Relaxed surfaces of Cu2CdIn2Se5 (Cm)

Miller indices refer to the conventional cell with roughly a = 21.9 Å, b = 4.2 Å, c = 5.9 Å, beta = 105.6°. A slab's termination, or an adsorbate's site, needn't be the most stable one. Unless it was free, the lattice is the bulk crystal's, which may come from another functional.

A (312) slab (5 Cd, 10 Cu, 10 In and 25 Se atoms), relaxed in r2SCAN+rVV10 with the first 10 atoms held:
50
Lattice="10.1232 0 0 3.4089 11.9556 0 0 0 22.9642" pbc="T T F"
Se 4.186 2.223 11.324
Se 10.911 4.908 11.443
Se 4.184 9.545 11.373
Cu 3.412 11.82 11.411
In 6.812 2.263 11.504
Cd 3.423 4.791 11.546
Cu 10.123 7.209 11.471
In 6.802 9.479 11.477
Se 7.74 7.083 11.64
Se 11.131 11.792 11.602
Se 7.606 7.123 6.992
Se 4.356 2.051 7.138
Se 4.416 9.283 7.142
Se 10.994 4.531 7.226
Se 10.973 11.835 7.306
In 3.367 4.211 7.902
Cd 9.973 6.935 7.87
Cu 6.629 9.054 7.87
Cu 6.519 1.872 7.962
In 3.271 11.315 8.031
Cu 3.513 1.199 9.189
Cu 3.486 8.577 9.207
Se 7.517 3.518 9.316
Cd 6.837 6.231 9.297
Se 7.481 10.748 9.289
In 10.123 3.43 9.431
Se 4.17 6.135 9.378
In 10.068 10.635 9.435
Se 1.077 1.058 9.578
Se 11.22 8.331 9.621
Se 0.766 1.115 13.343
Se 10.959 8.464 13.401
Se 7.502 3.749 13.542
In 3.452 8.178 13.528
In 3.396 1.083 13.611
Se 7.834 10.652 13.606
Cd 10.159 3.668 13.674
Se 4.446 5.831 13.701
Cu 6.895 6.191 13.728
Cu 10.341 10.824 13.71
Cu 6.59 9.167 14.947
Cu 3.052 4.472 15.003
In 13.139 11.473 14.994
In 9.804 6.898 15.104
Cd 6.427 2.061 15.193
Se 3.919 2.385 15.743
Se 4.349 9.415 15.667
Se 7.419 7.174 15.824
Se 11.026 4.784 15.859
Se 10.808 11.727 15.898

A (100) slab (2 Cd, 4 Cu, 4 In and 10 Se atoms), relaxed in r2SCAN+rVV10 with the first 10 atoms held:
20
Lattice="4.1392 0 0 0 5.8263 0 0 0 33.141" pbc="T T F"
Se 2.07 4.374 13.19
In 0 0.17 13.314
Cd 2.07 3.048 15.528
Se 0 1.411 15.578
Cu 0 0.042 17.589
Se 2.07 4.668 17.563
Se 0 1.431 19.567
In 2.07 3.038 19.561
Cu 0 0.089 21.559
Se 2.07 4.678 21.63
Se 0 1.713 7.064
Cu 2.07 2.579 7.732
In 0 0.173 9.078
Se 2.07 4.384 9.264
Cu 2.07 2.969 11.193
Se 0 1.737 11.264
Se 0 1.505 23.537
In 2.07 3.125 23.706
Cd 0 5.661 25.505
Se 2.07 4.218 26.103

A (010) slab (5 Cd, 10 Cu, 10 In and 25 Se atoms), relaxed in r2SCAN+rVV10:
50
Lattice="5.8263 0 0 0.0286 20.7466 0 0 0 22.6584" pbc="T T F"
Se 1.679 10.287 6.936
Se 1.435 18.763 6.863
Se 1.551 1.96 7.015
Se 1.558 5.953 7.006
Se 1.678 14.434 7.048
In 0.395 16.607 7.622
Cu 0.492 0.004 7.716
Cu 0.556 3.939 7.74
Cd 0.378 8.123 7.672
In 0.463 12.295 7.795
Cu 2.616 10.33 9.147
Cd 2.856 18.853 9.095
In 2.933 1.996 9.153
In 2.962 6.004 9.157
Se 4.146 8.379 9.23
Se 4.154 12.334 9.236
Cu 2.784 14.375 9.206
Se 4.205 16.387 9.248
Se 4.619 4.03 9.306
Se 4.612 20.72 9.305
Cu 0.038 0.021 11.329
Se 1.435 1.971 11.329
Cu 0.091 3.958 11.329
Se 1.418 6.013 11.329
Cd 5.753 8.224 11.329
Se 1.564 10.359 11.329
In 5.729 12.342 11.329
Se 1.57 14.415 11.329
In 5.815 16.538 11.329
Se 1.378 18.697 11.329
Se 4.619 4.03 13.353
Se 4.146 8.379 13.428
Se 4.154 12.334 13.423
Se 4.205 16.387 13.411
Se 4.612 20.72 13.354
In 2.933 1.996 13.506
In 2.962 6.004 13.501
Cu 2.616 10.33 13.512
Cu 2.784 14.375 13.452
Cd 2.856 18.853 13.564
Cu 0.492 0.004 14.943
Cu 0.556 3.939 14.919
In 0.463 12.295 14.863
Cd 0.378 8.123 14.986
In 0.395 16.607 15.036
Se 1.551 1.96 15.644
Se 1.678 14.434 15.611
Se 1.558 5.953 15.653
Se 1.679 10.287 15.722
Se 1.435 18.763 15.796

A (20-1) slab (6 Cd, 12 Cu, 12 In and 30 Se atoms), relaxed in r2SCAN+rVV10 with the first 32 atoms held:
60
Lattice="8.2784 0 0 2.0696 10.7785 0 0 0 31.202" pbc="T T F"
Se 4.139 5.63 11.588
Se 8.278 5.63 11.588
Cd 2.07 1.167 11.676
Cd 6.209 1.167 11.676
Se 4.139 9.547 12.682
Se 8.278 9.547 12.682
Cu 2.07 5.362 12.797
Cu 6.209 5.362 12.797
Se 2.07 3.057 13.587
Se 6.209 3.057 13.587
Cu 2.07 9.196 13.831
Cu 6.209 9.196 13.831
Se 2.07 6.915 14.63
Se 6.209 6.915 14.63
In 4.139 2.497 15.115
In 8.278 2.497 15.115
Se 2.07 10.76 15.695
Se 6.209 10.76 15.695
In 4.139 6.484 16.178
In 8.278 6.484 16.178
Se 4.139 4.048 17.195
Se 8.278 4.048 17.195
Cd 4.139 10.363 17.283
Cd 8.278 10.363 17.283
Se 4.139 7.964 18.29
Se 8.278 7.964 18.29
Cu 2.07 3.78 18.405
Cu 6.209 3.78 18.405
Se 2.07 1.475 19.194
Se 6.209 1.475 19.194
Cu 2.07 7.614 19.438
Cu 6.209 7.614 19.438
Se 2.072 4.287 7.72
Se 6.2 4.689 7.742
Cu 2.069 6.477 8.073
Se 6.215 8.338 8.89
Se 2.073 8.469 9.095
Cu 10.326 10.708 9.123
In 4.217 4.328 9.284
In 8.198 4.365 9.269
Cu 6.228 10.537 9.317
Se 4.14 1.822 10.191
Se 8.276 1.875 10.201
In 4.256 8.047 10.62
In 8.172 8.047 10.623
Se 2.07 5.32 20.249
Se 6.209 5.312 20.261
In 4.139 1.01 20.751
In 8.28 1.009 20.751
Se 2.059 9.254 21.261
Se 6.203 9.255 21.26
In 4.129 4.916 21.883
In 8.289 4.915 21.883
Cd 4.131 8.311 22.538
Cd 8.268 8.308 22.544
Se 3.963 2.441 22.869
Cu 6.209 2.436 22.899
Se 8.455 2.44 22.869
Se 4.15 6.297 23.985
Se 8.28 6.293 23.988
